Relaxed point defects in Sc3Ga (P63/mmc)

Each is one defect in a periodic cell, named by the atoms that it adds and removes. Nearby atoms may have rearranged, and its site needn't be the most stable one. Unless it was free, the lattice is the bulk crystal's, which may come from another functional.

One Sc vacancy (Ga12Sc35, net moment 18.7 μB), relaxed in r2SCAN:
47
Lattice="0 0 -10.0781 0 -10.7679 0 -9.3253 5.384 0" pbc="T T T"
Sc -1.62 -9.816 -8.818
Ga -6.217 -7.103 -8.818
Sc -3.145 -7.149 -8.818
Ga -0.163 -7.142 -8.818
Sc -1.489 -4.432 -8.818
Sc -7.701 -4.104 -8.818
Sc -4.732 -4.104 -8.818
Ga -2.946 -1.758 -8.818
Sc -7.766 1.002 -8.818
Sc -4.668 1.002 -8.818
Sc -9.288 3.619 -8.818
Sc -7.72 -1.059 -6.52
Sc -4.714 -1.059 -6.52
Sc -0.076 -8.907 -6.266
Sc -1.452 -6.256 -6.278
Sc -7.716 -6.244 -6.344
Sc -4.718 -6.244 -6.344
Sc -3.033 -3.523 -6.266
Sc -1.656 -0.872 -6.278
Ga -9.298 1.809 -6.304
Ga -3.136 1.809 -6.304
Ga -6.217 -3.625 -6.238
Sc -6.217 1.871 -6.248
Sc -1.586 -9.793 -3.779
Sc -3.162 -7.243 -3.779
Sc -7.719 -4.479 -3.779
Sc -4.715 -4.479 -3.779
Sc -1.522 -4.409 -3.779
Ga -9.314 -1.803 -3.779
Sc -6.217 -1.843 -3.779
Ga -3.12 -1.803 -3.779
Sc -7.862 0.808 -3.779
Sc -4.572 0.808 -3.779
Sc -9.271 3.524 -3.779
Ga -6.217 3.588 -3.779
Sc -0.076 -8.907 -1.293
Sc -1.452 -6.256 -1.28
Ga -6.217 -3.625 -1.32
Sc -3.033 -3.523 -1.293
Sc -1.656 -0.872 -1.28
Ga -9.298 1.809 -1.254
Ga -3.136 1.809 -1.254
Sc -6.217 1.871 -1.311
Sc -7.716 -6.244 -1.214
Sc -4.718 -6.244 -1.214
Sc -7.72 -1.059 -1.039
Sc -4.714 -1.059 -1.039

One Ga vacancy (Ga11Sc36, net moment 24.4 μB), relaxed in r2SCAN:
47
Lattice="0 0 -10.0781 0 -10.7679 0 -9.3253 5.384 0" pbc="T T T"
Sc -3.162 -7.231 -8.818
Sc -7.698 -4.507 -8.818
Sc -4.715 -4.456 -8.818
Sc -1.536 -4.414 -8.818
Sc 0 -1.855 -8.818
Sc -6.163 -1.847 -8.818
Ga -3.108 -1.795 -8.818
Sc -4.61 0.928 -8.818
Sc -1.627 0.877 -8.818
Sc -7.79 0.97 -8.818
Ga -6.217 3.589 -8.818
Ga -3.084 -8.959 -6.31
Sc 0 -8.934 -6.272
Sc -4.717 -6.305 -6.295
Sc -1.52 -6.301 -6.272
Ga -6.241 -3.575 -6.31
Ga 0 -3.618 -6.31
Sc -3.115 -3.53 -6.295
Sc -7.805 -0.917 -6.272
Sc -4.608 -0.921 -6.295
Sc -1.602 -0.933 -6.295
Sc -6.21 1.853 -6.295
Sc -7.724 4.451 -6.295
Sc -3.111 -7.234 -3.779
Ga 0 -7.179 -3.779
Sc -7.721 -4.461 -3.779
Sc -4.712 -4.458 -3.779
Sc -1.508 -4.456 -3.779
Sc -6.214 -1.85 -3.779
Sc 0 -1.851 -3.779
Ga -3.108 -1.795 -3.779
Sc -7.818 0.928 -3.779
Sc -4.613 0.926 -3.779
Sc -1.604 0.923 -3.779
Ga -6.217 3.589 -3.779
Sc 0 -8.934 -1.287
Sc -4.717 -6.305 -1.263
Sc -1.52 -6.301 -1.287
Sc -3.115 -3.53 -1.263
Sc -7.805 -0.917 -1.287
Sc -4.608 -0.921 -1.263
Sc -1.602 -0.933 -1.263
Sc -6.21 1.853 -1.263
Sc -7.724 4.451 -1.263
Ga -3.084 -8.959 -1.249
Ga -6.241 -3.575 -1.249
Ga 0 -3.618 -1.249
